Relaxed structures: P63mc GaN(10-10) on R-3m RbNdS2(10-11)

4 cells of GaN(10-10) on 2 of RbNdS2(10-11), with [2-423] along [01-1-1]; the film is strained by +3.1% and −4.7% in the plane and +0.4% along its normal. The learned potential PET-MAD placed the film on the substrate, for up to three pairs of terminations. DFT then relaxed up to 6 Å on each side of the interface, with the rest of the substrate held and the rest of the film rigid, and the same atoms of each slab alone.

The interface (56 Ga, 56 N, 12 Nd, 12 Rb and 24 S atoms), relaxed in r2SCAN+rVV10:
160
Lattice="-2.0979 7.733 0 -8.3916 0 0 0 0 53.76" pbc="T T F"
Rb -6.333 4.462 6.617
S -8.345 6.768 7.509
S -4.247 6.693 7.558
Nd -8.407 0.41 8.553
Nd -4.183 0.509 8.608
S -2.069 2.29 9.435
S -6.322 2.353 9.374
Rb -8.431 4.77 10.211
Rb -4.155 4.757 10.232
S -6.305 7.23 11.214
S -2.085 7.23 11.204
Nd -6.296 1.312 12.12
Nd -2.093 1.291 12.131
S -8.392 3.002 13.139
S -4.196 3.002 13.139
Rb -6.294 5.457 13.976
Rb -2.098 5.457 13.976
S -6.294 0.178 14.813
S -2.098 0.178 14.813
Nd -8.392 1.875 15.77
Nd -4.196 1.875 15.77
S -6.294 3.571 16.727
S -2.098 3.571 16.727
Rb -8.392 6.026 17.565
Rb -4.196 6.026 17.565
S -8.392 0.747 18.402
S -4.196 0.747 18.402
Nd -6.294 2.444 19.359
Nd -2.098 2.444 19.359
S -8.392 4.14 20.316
S -4.196 4.14 20.316
Rb -6.294 6.595 21.153
Rb -2.098 6.595 21.153
S -6.294 1.316 21.991
S -2.098 1.316 21.991
Nd -8.399 3.007 23.006
Nd -4.198 2.979 23.031
S -6.313 4.534 24.065
S -2.041 4.67 24.11
Rb -4.241 7.004 24.354
Rb -8.5 7.174 24.564
S -4.299 1.58 25.369
S -8.603 1.876 25.91
Nd -6.139 3.023 26.702
Nd -1.389 4.157 26.965
S -7.516 5.796 27.193
Rb -4.755 7.564 27.37
S -4.044 4.5 27.581
N -6.434 2.725 29.378
Ga -7.91 5.983 29.445
N -9.206 4.534 29.477
Ga -5.181 4.178 29.6
N -3.793 0.803 29.651
N -3.307 6.609 29.725
Ga -8.419 0.224 29.896
Ga -2.675 2.204 29.96
Ga -5.489 1.32 30.354
Ga -8.056 3.255 30.36
N -6.221 5.588 30.433
N -8.754 7.503 30.404
N -0.902 1.78 30.511
Ga -2.344 5.15 30.468
Ga -4.991 7.08 30.508
N -3.592 3.701 30.607
N -5.18 1.72 32.311
N -7.763 3.658 32.29
Ga -6.542 5.141 32.31
Ga -9.12 7.061 32.327
Ga -1.289 1.268 32.401
Ga -3.959 3.203 32.417
N -1.971 5.599 32.352
N -4.626 7.534 32.382
Ga -4.191 0.322 33.238
N -8.011 0.751 33.23
Ga -6.803 2.256 33.226
Ga -9.404 4.181 33.228
Ga -3.635 6.112 33.241
N -7.493 6.555 33.236
N -2.259 2.7 33.253
N -4.896 4.649 33.255
Ga -8.372 0.31 35.094
N -3.834 0.761 35.098
Ga -2.603 2.244 35.094
N -6.456 2.694 35.098
Ga -5.226 4.177 35.094
N -9.079 4.627 35.098
Ga -7.848 6.11 35.094
N -3.309 6.56 35.098
Ga -5.488 1.277 36.007
N -0.949 1.727 36.003
Ga -8.11 3.211 36.007
N -3.571 3.66 36.003
Ga -2.341 5.144 36.007
N -6.194 5.594 36.003
Ga -4.964 7.077 36.007
N -8.816 7.527 36.003
Ga -1.292 1.277 37.859
N -5.145 1.727 37.864
Ga -3.914 3.21 37.859
N -7.768 3.66 37.864
Ga -6.537 5.144 37.859
N -1.998 5.594 37.864
Ga -9.159 7.077 37.859
N -4.621 7.527 37.864
Ga -4.177 0.311 38.773
N -8.029 0.76 38.769
Ga -6.799 2.244 38.773
N -2.26 2.694 38.769
Ga -9.422 4.177 38.773
N -4.883 4.627 38.769
Ga -3.652 6.111 38.773
N -7.505 6.56 38.769
Ga -8.372 0.31 40.625
N -3.834 0.761 40.63
Ga -2.603 2.244 40.625
N -6.456 2.694 40.63
Ga -5.226 4.177 40.625
N -9.079 4.627 40.63
Ga -7.848 6.11 40.625
N -3.309 6.56 40.63
Ga -5.488 1.277 41.539
N -0.949 1.727 41.535
Ga -8.11 3.211 41.539
N -3.571 3.66 41.535
Ga -2.341 5.144 41.539
N -6.194 5.594 41.535
Ga -4.964 7.077 41.539
N -8.816 7.527 41.535
Ga -1.281 1.287 43.401
N -5.138 1.733 43.393
Ga -3.903 3.22 43.401
N -7.761 3.666 43.393
Ga -6.525 5.153 43.401
N -1.991 5.6 43.393
Ga -9.148 7.087 43.401
N -4.614 7.533 43.393
Ga -4.184 0.3 44.252
N -8.029 0.755 44.302
Ga -6.806 2.234 44.252
N -2.26 2.688 44.302
Ga -9.428 4.167 44.252
N -4.882 4.621 44.302
Ga -3.659 6.1 44.252
N -7.505 6.555 44.302
Ga -8.352 0.318 46.232
N -3.822 0.784 46.153
Ga -2.583 2.251 46.232
N -6.445 2.718 46.153
Ga -5.206 4.185 46.232
N -9.067 4.651 46.153
Ga -7.828 6.118 46.232
N -3.298 6.584 46.153
Ga -5.575 1.161 46.789
Ga -8.197 3.094 46.789
Ga -2.428 5.027 46.789
Ga -5.05 6.961 46.789
N -0.948 1.713 47.052
N -3.57 3.646 47.052
N -6.192 5.579 47.052
N -8.815 7.513 47.052

The slab of R-3m RbNdS2(10-11) alone (12 Nd, 12 Rb and 24 S atoms), relaxed in r2SCAN+rVV10:
48
Lattice="-2.0979 7.733 0 -8.3916 0 0 0 0 35.84" pbc="T T F"
Rb -6.333 4.462 6.968
S -4.247 6.693 7.909
S -8.345 6.768 7.859
Nd -8.407 0.41 8.904
Nd -4.183 0.509 8.959
S -6.322 2.353 9.724
S -2.069 2.29 9.786
Rb -8.431 4.77 10.562
Rb -4.155 4.757 10.583
S -6.305 7.23 11.564
S -2.085 7.23 11.555
Nd -6.296 1.312 12.471
Nd -2.093 1.291 12.481
S -8.392 3.002 13.489
S -4.196 3.002 13.489
Rb -6.294 5.457 14.326
Rb -2.098 5.457 14.326
S -6.294 0.178 15.163
S -2.098 0.178 15.163
Nd -8.392 1.875 16.121
Nd -4.196 1.875 16.121
S -6.294 3.571 17.078
S -2.098 3.571 17.078
Rb -8.392 6.026 17.915
Rb -4.196 6.026 17.915
S -8.392 0.747 18.752
S -4.196 0.747 18.752
Nd -6.294 2.444 19.709
Nd -2.098 2.444 19.709
S -8.392 4.14 20.667
S -4.196 4.14 20.667
Rb -6.294 6.595 21.504
Rb -2.098 6.595 21.504
S -6.294 1.316 22.341
S -2.098 1.316 22.341
Nd -8.395 3.005 23.296
Nd -4.192 2.985 23.301
S -6.28 4.766 24.18
S -2.111 4.769 24.194
Rb -8.44 7.27 25.21
Rb -4.147 7.257 25.227
S -8.419 2.002 25.943
S -4.172 1.93 26.02
Nd -6.305 3.776 26.723
Nd -2.083 3.858 26.771
S -8.347 5.252 27.825
S -4.237 5.204 27.857
Rb -6.271 7.493 28.802

The strained slab of P63mc GaN(10-10) alone (56 Ga and 56 N atoms), relaxed in r2SCAN+rVV10:
112
Lattice="-2.0979 7.733 0 -8.3916 0 0 0 0 30.72" pbc="T T F"
N -3.841 0.762 6.635
N -6.463 2.695 6.635
N -9.086 4.628 6.635
N -3.316 6.562 6.635
Ga -0.079 0.215 6.873
Ga -2.701 2.148 6.873
Ga -5.324 4.081 6.873
Ga -7.946 6.015 6.873
Ga -5.476 1.299 7.44
Ga -8.099 3.232 7.44
Ga -2.329 5.165 7.44
Ga -4.952 7.099 7.44
N -0.95 1.767 7.523
N -3.572 3.7 7.523
N -6.194 5.633 7.523
N -8.817 7.567 7.523
Ga -1.309 1.278 9.419
N -5.151 1.733 9.38
Ga -3.931 3.211 9.419
N -7.774 3.667 9.38
Ga -6.554 5.144 9.419
N -2.004 5.6 9.38
Ga -9.176 7.078 9.419
N -4.627 7.533 9.38
Ga -4.173 0.33 10.273
N -8.033 0.78 10.282
Ga -6.795 2.263 10.273
N -2.264 2.713 10.282
Ga -9.418 4.196 10.273
N -4.886 4.646 10.282
Ga -3.649 6.129 10.273
N -7.509 6.579 10.282
Ga -8.379 0.322 12.136
N -3.841 0.772 12.141
Ga -2.61 2.256 12.136
N -6.463 2.706 12.141
Ga -5.232 4.189 12.136
N -9.086 4.639 12.141
Ga -7.855 6.122 12.136
N -3.316 6.572 12.141
Ga -5.495 1.289 13.05
N -0.956 1.739 13.046
Ga -8.117 3.222 13.05
N -3.578 3.672 13.046
Ga -2.348 5.156 13.05
N -6.201 5.605 13.046
Ga -4.97 7.089 13.05
N -8.823 7.539 13.046
Ga -1.299 1.289 14.902
N -5.152 1.739 14.906
Ga -3.921 3.222 14.902
N -7.774 3.672 14.906
Ga -6.544 5.155 14.902
N -2.005 5.606 14.906
Ga -9.166 7.089 14.902
N -4.628 7.539 14.906
Ga -4.184 0.323 15.815
N -8.036 0.772 15.812
Ga -6.806 2.256 15.815
N -2.267 2.705 15.812
Ga -9.428 4.189 15.815
N -4.889 4.639 15.812
Ga -3.659 6.122 15.815
N -7.512 6.572 15.812
Ga -8.379 0.322 17.668
N -3.841 0.772 17.672
Ga -2.61 2.256 17.668
N -6.463 2.706 17.672
Ga -5.232 4.189 17.668
N -9.086 4.639 17.672
Ga -7.855 6.122 17.668
N -3.316 6.572 17.672
Ga -5.495 1.289 18.581
N -0.956 1.739 18.578
Ga -8.117 3.222 18.581
N -3.578 3.672 18.578
Ga -2.348 5.156 18.581
N -6.201 5.605 18.578
Ga -4.97 7.089 18.581
N -8.823 7.539 18.578
Ga -1.288 1.299 20.444
N -5.145 1.745 20.435
Ga -3.91 3.232 20.444
N -7.767 3.678 20.435
Ga -6.532 5.165 20.444
N -1.998 5.612 20.435
Ga -9.155 7.098 20.444
N -4.621 7.545 20.435
Ga -4.191 0.312 21.295
N -8.036 0.767 21.345
Ga -6.813 2.245 21.295
N -2.267 2.7 21.345
Ga -9.435 4.179 21.295
N -4.889 4.633 21.345
Ga -3.666 6.112 21.295
N -7.511 6.566 21.345
N -3.829 0.796 23.196
N -6.451 2.729 23.196
N -9.074 4.663 23.196
N -3.304 6.596 23.196
Ga -8.359 0.33 23.274
Ga -2.59 2.263 23.274
Ga -5.213 4.197 23.274
Ga -7.835 6.13 23.274
Ga -5.582 1.173 23.831
Ga -8.204 3.106 23.831
Ga -2.435 5.039 23.831
Ga -5.057 6.973 23.831
N -0.955 1.725 24.095
N -3.577 3.658 24.095
N -6.199 5.591 24.095
N -8.822 7.524 24.095
